Relaxed structures from a DFT study of HBr adsorbed on bare RuAl(110)

They can include metastable forms and reference structures, such as a clean host or a free molecule. Learned potentials proposed many of the starting structures, and made any amorphous part.

A slab (Al32BrHRu32), relaxed in r2SCAN+rVV10 with the first 32 atoms held:
66
Lattice="11.9071 0 0 -5.9535 8.4196 0 0 0 23" pbc="T T F"
Al 1.488 0 5
Al 4.465 0 5
Al 7.442 0 5
Al 10.419 0 5
Ru 0 2.105 5
Ru 2.977 2.105 5
Ru 5.954 2.105 5
Ru 8.93 2.105 5
Al -1.488 4.21 5
Al 1.488 4.21 5
Al 4.465 4.21 5
Al 7.442 4.21 5
Ru -2.977 6.315 5
Ru 0 6.315 5
Ru 2.977 6.315 5
Ru 5.954 6.315 5
Ru 0 0 7.105
Ru 2.977 0 7.105
Ru 5.954 0 7.105
Ru 8.93 0 7.105
Al -1.488 2.105 7.105
Al 1.488 2.105 7.105
Al 4.465 2.105 7.105
Al 7.442 2.105 7.105
Ru -2.977 4.21 7.105
Ru 0 4.21 7.105
Ru 2.977 4.21 7.105
Ru 5.954 4.21 7.105
Al -4.465 6.315 7.105
Al -1.488 6.315 7.105
Al 1.488 6.315 7.105
Al 4.465 6.315 7.105
Al 1.484 0.004 9.186
Al 4.469 0.004 9.187
Ru -0.005 2.11 9.188
Ru 2.977 2.111 9.196
Ru 5.959 2.11 9.19
Ru 8.931 2.102 9.191
Al -1.497 4.21 9.188
Al 1.499 4.209 9.211
Al 4.455 4.21 9.213
Al 7.45 4.21 9.188
Ru -2.977 6.318 9.191
Ru -0.005 6.309 9.19
Ru 2.977 6.308 9.196
Ru 5.958 6.31 9.188
Al 1.485 8.416 9.188
Al 4.469 8.416 9.186
Ru -0.001 0.001 11.292
Ru 2.972 0.003 11.276
Al 1.477 2.11 11.267
Al 4.473 2.105 11.272
Al 7.448 2.094 11.29
Al 10.415 2.101 11.288
Ru -0.029 4.214 11.272
Ru 5.982 4.206 11.278
Ru 8.929 4.21 11.296
Al -4.462 6.32 11.287
Al -1.496 6.323 11.291
Al 1.482 6.315 11.271
Al 4.476 6.308 11.268
Ru -0.001 8.419 11.288
Ru 2.982 8.416 11.276
Ru 2.974 4.209 11.395
Br 3.078 4.205 14.027
H 1.707 4.252 14.45

A slab (Al32BrHRu32), relaxed in r2SCAN+rVV10 with the first 32 atoms held:
66
Lattice="11.9071 0 0 -5.9535 8.4196 0 0 0 23" pbc="T T F"
Al 1.488 0 5
Al 4.465 0 5
Al 7.442 0 5
Al 10.419 0 5
Ru 0 2.105 5
Ru 2.977 2.105 5
Ru 5.954 2.105 5
Ru 8.93 2.105 5
Al -1.488 4.21 5
Al 1.488 4.21 5
Al 4.465 4.21 5
Al 7.442 4.21 5
Ru -2.977 6.315 5
Ru 0 6.315 5
Ru 2.977 6.315 5
Ru 5.954 6.315 5
Ru 0 0 7.105
Ru 2.977 0 7.105
Ru 5.954 0 7.105
Ru 8.93 0 7.105
Al -1.488 2.105 7.105
Al 1.488 2.105 7.105
Al 4.465 2.105 7.105
Al 7.442 2.105 7.105
Ru -2.977 4.21 7.105
Ru 0 4.21 7.105
Ru 2.977 4.21 7.105
Ru 5.954 4.21 7.105
Al -4.465 6.315 7.105
Al -1.488 6.315 7.105
Al 1.488 6.315 7.105
Al 4.465 6.315 7.105
Al 4.473 0.001 9.192
Al 7.439 0.001 9.217
Al 10.421 0 9.245
Ru 0.005 2.097 9.188
Ru 2.976 2.1 9.191
Ru 5.951 2.108 9.191
Ru 8.927 2.097 9.192
Al -1.486 4.207 9.183
Al 1.49 4.208 9.183
Al 4.461 4.21 9.184
Al 7.442 4.213 9.183
Ru -2.974 6.316 9.188
Ru -0.001 6.313 9.189
Ru 2.972 6.326 9.19
Ru 5.958 6.319 9.186
Al -4.472 8.417 9.195
Al -1.481 2.156 11.242
Al 4.46 6.271 11.24
Ru 5.96 0.006 11.335
Al 1.477 2.085 11.293
Al 4.459 2.095 11.287
Al 7.45 2.129 11.27
Ru -2.976 4.227 11.272
Ru 0.011 4.221 11.277
Ru 2.966 4.199 11.278
Ru 5.954 4.208 11.274
Al -1.483 6.33 11.284
Al 1.5 6.318 11.272
Al 7.429 6.325 11.29
Ru -2.979 8.414 11.267
Ru 5.928 8.41 11.395
Ru 8.954 0.009 11.452
H 7.449 0.342 12.333
Br 10.481 0.083 13.513

A slab (Al32BrHRu32), relaxed in rev-vdW-DF2 with the first 32 atoms held:
66
Lattice="11.9714 0 0 -5.9857 8.465 0 0 0 23.1242" pbc="T T F"
Al 1.496 0 5.027
Al 4.489 0 5.027
Al 7.482 0 5.027
Al 10.475 0 5.027
Ru 0 2.116 5.027
Ru 2.993 2.116 5.027
Ru 5.986 2.116 5.027
Ru 8.978 2.116 5.027
Al -1.496 4.233 5.027
Al 1.496 4.233 5.027
Al 4.489 4.233 5.027
Al 7.482 4.233 5.027
Ru -2.993 6.349 5.027
Ru 0 6.349 5.027
Ru 2.993 6.349 5.027
Ru 5.986 6.349 5.027
Ru 0 0 7.143
Ru 2.993 0 7.143
Ru 5.986 0 7.143
Ru 8.978 0 7.143
Al -1.496 2.116 7.143
Al 1.496 2.116 7.143
Al 4.489 2.116 7.143
Al 7.482 2.116 7.143
Ru -2.993 4.233 7.143
Ru 0 4.233 7.143
Ru 2.993 4.233 7.143
Ru 5.986 4.233 7.143
Al -4.489 6.349 7.143
Al -1.496 6.349 7.143
Al 1.496 6.349 7.143
Al 4.489 6.349 7.143
Al 1.492 0.004 9.229
Al 4.493 0.004 9.229
Ru -0.004 2.121 9.237
Ru 2.993 2.123 9.245
Ru 5.99 2.122 9.239
Ru 8.978 2.114 9.24
Al -1.504 4.232 9.229
Al 7.489 4.233 9.229
Ru -0.004 6.343 9.239
Ru 2.993 6.342 9.244
Ru 5.99 6.344 9.238
Ru -2.993 6.352 9.24
Al 1.493 8.462 9.23
Al 4.493 8.462 9.229
Al 1.508 4.232 9.255
Al 4.478 4.233 9.257
Ru -0.001 0.001 11.333
Ru 2.99 0.003 11.317
Ru 5.985 0 11.329
Al 1.487 2.119 11.349
Ru -2.994 4.233 11.335
Ru -0.029 4.235 11.318
Ru 6.015 4.231 11.323
Al 4.499 6.346 11.349
Ru 2.997 8.463 11.317
Al 4.497 2.116 11.352
Al 7.487 2.107 11.373
Al 10.471 2.112 11.372
Ru 2.99 4.233 11.434
Al -4.487 6.356 11.371
Al -1.502 6.357 11.374
Al 1.49 6.35 11.352
Br 3.129 4.232 14.077
H 1.753 4.271 14.543

A slab (Al32BrHRu32), relaxed in vdW-DF2 with the first 32 atoms held:
66
Lattice="12.2309 0 0 -6.1155 8.6486 0 0 0 23.6256" pbc="T T F"
Al 1.528 0 5.136
Al 4.586 0 5.136
Al 7.644 0 5.136
Al 10.702 0 5.136
Ru 0 2.162 5.136
Ru 3.058 2.162 5.136
Ru 6.116 2.162 5.136
Ru 9.173 2.162 5.136
Al -1.529 4.324 5.136
Al 1.529 4.324 5.136
Al 4.586 4.324 5.136
Al 7.644 4.324 5.136
Ru -3.058 6.487 5.136
Ru 0 6.487 5.136
Ru 3.058 6.487 5.136
Ru 6.116 6.487 5.136
Ru 0 0 7.298
Ru 3.058 0 7.298
Ru 6.116 0 7.298
Ru 9.173 0 7.298
Al -1.528 2.162 7.298
Al 1.529 2.162 7.298
Al 4.586 2.162 7.298
Al 7.644 2.162 7.298
Ru -3.058 4.324 7.298
Ru 0 4.324 7.298
Ru 3.058 4.324 7.298
Ru 6.116 4.324 7.298
Al -4.586 6.487 7.298
Al -1.528 6.487 7.298
Al 1.529 6.487 7.298
Al 4.586 6.487 7.298
Al 1.524 0.002 9.429
Al 4.591 0.002 9.429
Ru -0.003 2.167 9.434
Ru 3.058 2.167 9.441
Ru 6.119 2.168 9.435
Ru 9.173 2.16 9.437
Al -1.536 4.324 9.428
Al 7.651 4.324 9.428
Ru -3.058 6.488 9.437
Ru -0.003 6.481 9.435
Ru 3.057 6.482 9.441
Ru 6.119 6.481 9.434
Al 1.525 8.647 9.43
Al 4.591 8.647 9.428
Al 1.545 4.324 9.454
Al 4.572 4.325 9.455
Ru -0.001 0.001 11.584
Ru 3.055 -0.001 11.57
Ru 6.114 0 11.581
Ru 9.177 0.001 11.57
Al 1.522 2.162 11.589
Al 4.593 2.16 11.592
Al 7.648 2.154 11.614
Al 10.7 2.159 11.612
Ru -3.059 4.324 11.585
Ru -0.023 4.326 11.567
Ru 6.139 4.323 11.57
Al -4.585 6.492 11.612
Al -1.533 6.492 11.615
Al 1.523 6.49 11.593
Al 4.595 6.486 11.588
Ru 3.055 4.324 11.674
Br 3.2 4.328 14.616
H 1.819 4.354 15.051

A slab (Al32BrHRu32), relaxed in RPBE with the first 32 atoms held:
66
Lattice="12.0857 0 0 -6.0428 8.5458 0 0 0 23.345" pbc="T T F"
Al 1.51 0 5.075
Al 4.532 0 5.075
Al 7.554 0 5.075
Al 10.575 0 5.075
Ru 0 2.137 5.075
Ru 3.022 2.137 5.075
Ru 6.043 2.137 5.075
Ru 9.064 2.137 5.075
Al -1.51 4.273 5.075
Al 1.51 4.273 5.075
Al 4.532 4.273 5.075
Al 7.554 4.273 5.075
Ru -3.022 6.41 5.075
Ru 0 6.41 5.075
Ru 3.022 6.41 5.075
Ru 6.043 6.41 5.075
Ru 0 0 7.212
Ru 3.022 0 7.212
Ru 6.043 0 7.212
Ru 9.064 0 7.212
Al -1.51 2.137 7.212
Al 1.51 2.137 7.212
Al 4.532 2.137 7.212
Al 7.554 2.137 7.212
Ru -3.022 4.273 7.212
Ru 0 4.273 7.212
Ru 3.022 4.273 7.212
Ru 6.043 4.273 7.212
Al -4.532 6.41 7.212
Al -1.51 6.41 7.212
Al 1.51 6.41 7.212
Al 4.532 6.41 7.212
Al 1.505 0.003 9.324
Al 4.537 0.002 9.324
Ru -0.003 2.142 9.32
Ru 3.022 2.141 9.328
Ru 6.046 2.143 9.322
Ru 9.064 2.132 9.322
Al -1.52 4.273 9.323
Al 7.562 4.273 9.323
Ru -3.021 6.413 9.322
Ru -0.003 6.402 9.322
Ru 3.021 6.405 9.328
Ru 6.046 6.403 9.32
Al 1.506 8.543 9.325
Al 4.538 8.543 9.323
Al 1.526 4.272 9.35
Al 4.517 4.273 9.353
Ru -0.001 0 11.45
Ru 3.019 0.001 11.433
Al 1.503 2.14 11.437
Al 4.539 2.137 11.44
Ru -0.026 4.274 11.43
Ru 6.071 4.271 11.435
Al 1.505 6.409 11.441
Al 4.54 6.404 11.437
Ru -0.001 8.545 11.446
Ru 3.026 8.544 11.433
Al 7.558 2.127 11.456
Al 10.571 2.133 11.455
Ru 9.062 4.273 11.453
Al -4.529 6.415 11.454
Al -1.516 6.415 11.457
Ru 3.019 4.272 11.563
Br 3.188 4.265 14.299
H 1.83 4.301 14.799

A slab (Al32BrHRu32), relaxed in rev-vdW-DF2 with the first 32 atoms held:
66
Lattice="11.9714 0 0 -5.9857 8.465 0 0 0 23.1242" pbc="T T F"
Al 1.496 0 5.027
Al 4.489 0 5.027
Al 7.482 0 5.027
Al 10.475 0 5.027
Ru 0 2.116 5.027
Ru 2.993 2.116 5.027
Ru 5.986 2.116 5.027
Ru 8.978 2.116 5.027
Al -1.496 4.233 5.027
Al 1.496 4.233 5.027
Al 4.489 4.233 5.027
Al 7.482 4.233 5.027
Ru -2.993 6.349 5.027
Ru 0 6.349 5.027
Ru 2.993 6.349 5.027
Ru 5.986 6.349 5.027
Ru 0 0 7.143
Ru 2.993 0 7.143
Ru 5.986 0 7.143
Ru 8.978 0 7.143
Al -1.496 2.116 7.143
Al 1.496 2.116 7.143
Al 4.489 2.116 7.143
Al 7.482 2.116 7.143
Ru -2.993 4.233 7.143
Ru 0 4.233 7.143
Ru 2.993 4.233 7.143
Ru 5.986 4.233 7.143
Al -4.489 6.349 7.143
Al -1.496 6.349 7.143
Al 1.496 6.349 7.143
Al 4.489 6.349 7.143
Al 1.483 0 9.235
Al 7.496 0.001 9.235
Ru 0.004 2.114 9.234
Ru 2.994 2.104 9.236
Ru 5.983 2.107 9.235
Ru 8.976 2.115 9.233
Al -1.494 4.235 9.229
Al 1.506 4.233 9.223
Al 4.487 4.224 9.249
Al 7.473 4.233 9.223
Ru -2.995 6.351 9.245
Ru 0.003 6.352 9.246
Ru 2.994 6.356 9.241
Ru 5.985 6.356 9.241
Al -1.496 8.459 9.231
Al 10.475 0.013 9.284
Al 4.49 2.075 11.35
Al -1.496 2.179 11.323
Ru 0.034 4.24 11.313
Ru 8.946 4.242 11.309
Al 4.487 6.326 11.302
Ru -3.013 8.456 11.315
Ru 0.02 8.454 11.315
Ru -0.008 0.024 11.42
Ru 8.988 0.03 11.422
Al 1.486 2.104 11.363
Al 7.491 2.107 11.363
Ru 2.987 4.208 11.374
Ru 5.99 4.211 11.372
Al -1.495 6.342 11.39
Al 7.46 6.349 11.377
Al 1.52 6.35 11.377
H 4.489 4.628 12.335
Br 4.488 7.977 13.492

A slab (Al32BrHRu32), relaxed in vdW-DF2 with the first 32 atoms held:
66
Lattice="12.2309 0 0 -6.1155 8.6486 0 0 0 23.6256" pbc="T T F"
Al 1.528 0 5.136
Al 4.586 0 5.136
Al 7.644 0 5.136
Al 10.702 0 5.136
Ru 0 2.162 5.136
Ru 3.058 2.162 5.136
Ru 6.116 2.162 5.136
Ru 9.173 2.162 5.136
Al -1.529 4.324 5.136
Al 1.529 4.324 5.136
Al 4.586 4.324 5.136
Al 7.644 4.324 5.136
Ru -3.058 6.487 5.136
Ru 0 6.487 5.136
Ru 3.058 6.487 5.136
Ru 6.116 6.487 5.136
Ru 0 0 7.298
Ru 3.058 0 7.298
Ru 6.116 0 7.298
Ru 9.173 0 7.298
Al -1.528 2.162 7.298
Al 1.529 2.162 7.298
Al 4.586 2.162 7.298
Al 7.644 2.162 7.298
Ru -3.058 4.324 7.298
Ru 0 4.324 7.298
Ru 3.058 4.324 7.298
Ru 6.116 4.324 7.298
Al -4.586 6.487 7.298
Al -1.528 6.487 7.298
Al 1.529 6.487 7.298
Al 4.586 6.487 7.298
Al 1.513 0.005 9.439
Al 4.587 -0.001 9.429
Al 7.661 0.006 9.44
Ru 0.004 2.162 9.431
Ru 3.059 2.156 9.434
Ru 6.114 2.158 9.433
Ru 9.17 2.163 9.43
Al -1.527 4.331 9.429
Al 1.538 4.33 9.424
Al 4.585 4.319 9.446
Al 7.635 4.33 9.424
Ru -3.059 6.494 9.441
Ru 0.003 6.495 9.442
Ru 3.058 6.497 9.441
Ru 6.115 6.497 9.44
Al 10.702 0.021 9.487
Al 4.585 6.481 11.524
Al 4.588 2.122 11.588
Al -1.53 2.247 11.556
Al 1.521 2.155 11.603
Al 7.652 2.157 11.603
Ru 0.039 4.34 11.565
Ru 3.052 4.303 11.628
Ru 6.12 4.307 11.627
Ru 9.136 4.343 11.561
Al -1.527 6.482 11.635
Al 1.553 6.5 11.617
Al 7.621 6.5 11.617
Ru -3.073 8.644 11.566
Ru 0.016 8.642 11.566
Ru -0.014 0.038 11.674
Ru 9.189 0.043 11.678
H 4.587 4.847 12.558
Br 4.585 8.145 13.893

A slab (Al32BrHRu32), relaxed in RPBE with the first 32 atoms held:
66
Lattice="12.0857 0 0 -6.0428 8.5458 0 0 0 23.345" pbc="T T F"
Al 1.51 0 5.075
Al 4.532 0 5.075
Al 7.554 0 5.075
Al 10.575 0 5.075
Ru 0 2.137 5.075
Ru 3.022 2.137 5.075
Ru 6.043 2.137 5.075
Ru 9.064 2.137 5.075
Al -1.51 4.273 5.075
Al 1.51 4.273 5.075
Al 4.532 4.273 5.075
Al 7.554 4.273 5.075
Ru -3.022 6.41 5.075
Ru 0 6.41 5.075
Ru 3.022 6.41 5.075
Ru 6.043 6.41 5.075
Ru 0 0 7.212
Ru 3.022 0 7.212
Ru 6.043 0 7.212
Ru 9.064 0 7.212
Al -1.51 2.137 7.212
Al 1.51 2.137 7.212
Al 4.532 2.137 7.212
Al 7.554 2.137 7.212
Ru -3.022 4.273 7.212
Ru 0 4.273 7.212
Ru 3.022 4.273 7.212
Ru 6.043 4.273 7.212
Al -4.532 6.41 7.212
Al -1.51 6.41 7.212
Al 1.51 6.41 7.212
Al 4.532 6.41 7.212
Al 1.497 0.001 9.33
Al 7.567 0.003 9.331
Ru 0.004 2.136 9.317
Ru 3.023 2.127 9.319
Ru 6.04 2.13 9.319
Ru 9.062 2.137 9.316
Al -1.509 4.278 9.326
Al 1.519 4.276 9.319
Al 4.53 4.267 9.343
Al 7.545 4.276 9.318
Ru -3.023 6.414 9.326
Ru 0.003 6.416 9.327
Ru 3.024 6.418 9.326
Ru 6.04 6.418 9.326
Al -1.51 8.542 9.325
Al 10.575 0.015 9.38
Al 1.501 2.125 11.445
Al 4.532 2.107 11.435
Al 7.563 2.128 11.443
Al -1.51 2.201 11.411
Ru 0.036 4.282 11.432
Ru 9.03 4.284 11.429
Al 4.53 6.393 11.401
Ru -3.037 8.542 11.433
Ru 0.016 8.542 11.433
Ru -0.011 0.024 11.542
Ru 9.077 0.031 11.546
Ru 3.013 4.257 11.493
Ru 6.049 4.26 11.492
Al -1.509 6.404 11.469
Al 1.529 6.419 11.457
Al 7.537 6.418 11.456
H 4.531 4.67 12.433
Br 4.531 8.093 13.647
